Relaxed crystal structures

CoPdCu3Zn3 (R3m), relaxed in r2SCAN:
{"group": "R3m", "cell": {"a": 4.125, "c": 20.52}, "sites": [["Co", "3a", 0, 0, 0], ["Zn", "3a", 0, 0, 0.1294], ["Cu", "3a", 0, 0, 0.2501], ["Zn", "3a", 0, 0, 0.3726], ["Cu", "3a", 0, 0, 0.5016], ["Zn", "3a", 0, 0, 0.6236], ["Pd", "3a", 0, 0, 0.7523], ["Cu", "3a", 0, 0, 0.8799]]}

Co3PdCu4Be2 (P4/mmm), relaxed in r2SCAN:
{"group": "P4/mmm", "cell": {"a": 2.6, "c": 15.882}, "sites": [["Co", "1a", 0, 0, 0], ["Be", "2h", 0.5, 0.5, 0.0753], ["Co", "2g", 0, 0, 0.1663], ["Cu", "2h", 0.5, 0.5, 0.2733], ["Cu", "2g", 0, 0, 0.3806], ["Pd", "1d", 0.5, 0.5, 0.5]]}

Co3Cu5Be2 (P4/mmm), relaxed in r2SCAN:
{"group": "P4/mmm", "cell": {"a": 2.543, "c": 16.024}, "sites": [["Co", "1a", 0, 0, 0], ["Be", "2h", 0.5, 0.5, 0.0776], ["Co", "2g", 0, 0, 0.1687], ["Cu", "2h", 0.5, 0.5, 0.2788], ["Cu", "2g", 0, 0, 0.3894], ["Cu", "1d", 0.5, 0.5, 0.5]]}

Co3PdCu4 (P4/mmm), relaxed in r2SCAN:
{"group": "P4/mmm", "cell": {"a": 3.608, "c": 14.416}, "sites": [["Co", "2f", 0, 0.5, 0], ["Co", "2g", 0, 0, 0.1161], ["Co", "2h", 0.5, 0.5, 0.1156], ["Cu", "4i", 0, 0.5, 0.2396], ["Pd", "2g", 0, 0, 0.3699], ["Cu", "2h", 0.5, 0.5, 0.3697], ["Cu", "2e", 0, 0.5, 0.5]]}

Co3Ni2PdCu4 (P4/mmm), relaxed in r2SCAN:
{"group": "P4/mmm", "cell": {"a": 3.582, "c": 17.783}, "sites": [["Co", "1a", 0, 0, 0], ["Co", "1c", 0.5, 0.5, 0], ["Co", "4i", 0, 0.5, 0.0952], ["Ni", "2g", 0, 0, 0.1885], ["Ni", "2h", 0.5, 0.5, 0.1883], ["Cu", "4i", 0, 0.5, 0.287], ["Pd", "2g", 0, 0, 0.3935], ["Cu", "2h", 0.5, 0.5, 0.3933], ["Cu", "2e", 0, 0.5, 0.5]]}

Co8Ni6Pd3Cu11 (P4/mmm), relaxed in r2SCAN:
{"group": "P4/mmm", "cell": {"a": 3.574, "c": 25.073}, "sites": [["Ni", "2f", 0, 0.5, 0], ["Co", "2g", 0, 0, 0.0687], ["Co", "2h", 0.5, 0.5, 0.0685], ["Co", "4i", 0, 0.5, 0.1362], ["Ni", "2g", 0, 0, 0.2026], ["Ni", "2h", 0.5, 0.5, 0.2025], ["Cu", "4i", 0, 0.5, 0.2726], ["Pd", "2g", 0, 0, 0.3484], ["Cu", "2h", 0.5, 0.5, 0.3483], ["Cu", "4i", 0, 0.5, 0.4242], ["Pd", "1b", 0, 0, 0.5], ["Cu", "1d", 0.5, 0.5, 0.5]]}

Co3Ni2Pd2Cu5 (P4/nmm), relaxed in r2SCAN:
{"group": "P4/nmm", "origin": 1, "cell": {"a": 3.607, "c": 21.634}, "sites": [["Co", "2a", 0, 0, 0], ["Co", "2c", 0, 0.5, 0.0771], ["Co", "2c", 0, 0.5, 0.9217], ["Ni", "4f", 0, 0, 0.1538], ["Pd", "2c", 0, 0.5, 0.2404], ["Cu", "2c", 0, 0.5, 0.7606], ["Cu", "4f", 0, 0, 0.3268], ["Pd", "2c", 0, 0.5, 0.4134], ["Cu", "2c", 0, 0.5, 0.5864], ["Cu", "2b", 0, 0, 0.5]]}

Co6Ni4Pd3Cu11 (I4/mmm), relaxed in r2SCAN:
{"group": "I4/mmm", "cell": {"a": 3.596, "c": 42.948}, "sites": [["Pd", "2a", 0, 0, 0], ["Cu", "2b", 0, 0, 0.5], ["Cu", "8g", 0, 0.5, 0.044], ["Pd", "4e", 0, 0, 0.0878], ["Cu", "4e", 0, 0, 0.4121], ["Cu", "8g", 0, 0.5, 0.1317], ["Ni", "4e", 0, 0, 0.1723], ["Ni", "4e", 0, 0, 0.3277], ["Co", "8g", 0, 0.5, 0.2107], ["Co", "4e", 0, 0, 0.25]]}

NiPd3Cu2 (P-3m1), relaxed in r2SCAN:
{"group": "P-3m1", "cell": {"a": 4.208, "c": 5.178}, "sites": [["Ni", "1a", 0, 0, 0], ["Pd", "1b", 0, 0, 0.5], ["Pd", "2d", "1/3", "2/3", 0.1638], ["Cu", "2d", "1/3", "2/3", 0.6644]]}

Co6Ni4Pd3Cu11 (P4mm), relaxed in r2SCAN:
{"group": "P4mm", "cell": {"a": 3.602, "c": 21.397}, "sites": [["Pd", "1a", 0, 0, 0], ["Cu", "1b", 0.5, 0.5, -0.0005], ["Cu", "2c", 0.5, 0, 0.0877], ["Pd", "1a", 0, 0, 0.1753], ["Cu", "1b", 0.5, 0.5, 0.1757], ["Cu", "2c", 0.5, 0, 0.2634], ["Ni", "1a", 0, 0, 0.3446], ["Ni", "1b", 0.5, 0.5, 0.3448], ["Co", "2c", 0.5, 0, 0.4215], ["Co", "1a", 0, 0, 0.5], ["Co", "1b", 0.5, 0.5, 0.5], ["Co", "2c", 0.5, 0, 0.5786], ["Ni", "1a", 0, 0, 0.6552], ["Ni", "1b", 0.5, 0.5, 0.6557], ["Cu", "2c", 0.5, 0, 0.7367], ["Cu", "1a", 0, 0, 0.8246], ["Pd", "1b", 0.5, 0.5, 0.8245], ["Cu", "2c", 0.5, 0, 0.9122]]}

Co6Ni4Pd3Cu11 (P2/m), relaxed in r2SCAN:
{"group": "P2/m", "cell": {"a": 4.357, "b": 2.572, "c": 24.868, "beta": 88.91}, "sites": [["Pd", "1a", 0, 0, 0], ["Cu", "1e", 0.5, 0.5, 0], ["Cu", "2m", 0.3427, 0, 0.0849], ["Cu", "2n", 0.8312, 0.5, 0.0876], ["Cu", "2m", 0.6745, 0, 0.1728], ["Pd", "2n", 0.1755, 0.5, 0.1722], ["Cu", "2m", 0.0046, 0, 0.2594], ["Cu", "2n", 0.5098, 0.5, 0.2585], ["Ni", "2m", 0.3387, 0, 0.3405], ["Ni", "2n", 0.837, 0.5, 0.3407], ["Co", "2m", 0.6695, 0, 0.4199], ["Co", "2n", 0.1697, 0.5, 0.4198], ["Co", "1c", 0, 0, 0.5], ["Co", "1h", 0.5, 0.5, 0.5]]}

Ni3PdPtCu3 (P4mm), relaxed in LDA:
{"group": "P4mm", "cell": {"a": 3.581, "c": 7.201}, "sites": [["Pt", "1a", 0, 0, 0], ["Ni", "1b", 0.5, 0.5, 0.0035], ["Ni", "2c", 0.5, 0, 0.2435], ["Pd", "1a", 0, 0, 0.4941], ["Cu", "1b", 0.5, 0.5, 0.4914], ["Cu", "2c", 0.5, 0, 0.7469]]}

Co3NiPdPtCu4 (P4/mmm), relaxed in r2SCAN:
{"group": "P4/mmm", "cell": {"a": 3.638, "c": 18.082}, "sites": [["Co", "1a", 0, 0, 0], ["Co", "1c", 0.5, 0.5, 0], ["Co", "4i", 0, 0.5, 0.0915], ["Pt", "2g", 0, 0, 0.1921], ["Ni", "2h", 0.5, 0.5, 0.1887], ["Cu", "4i", 0, 0.5, 0.2943], ["Pd", "2g", 0, 0, 0.3972], ["Cu", "2h", 0.5, 0.5, 0.3973], ["Cu", "2e", 0, 0.5, 0.5]]}
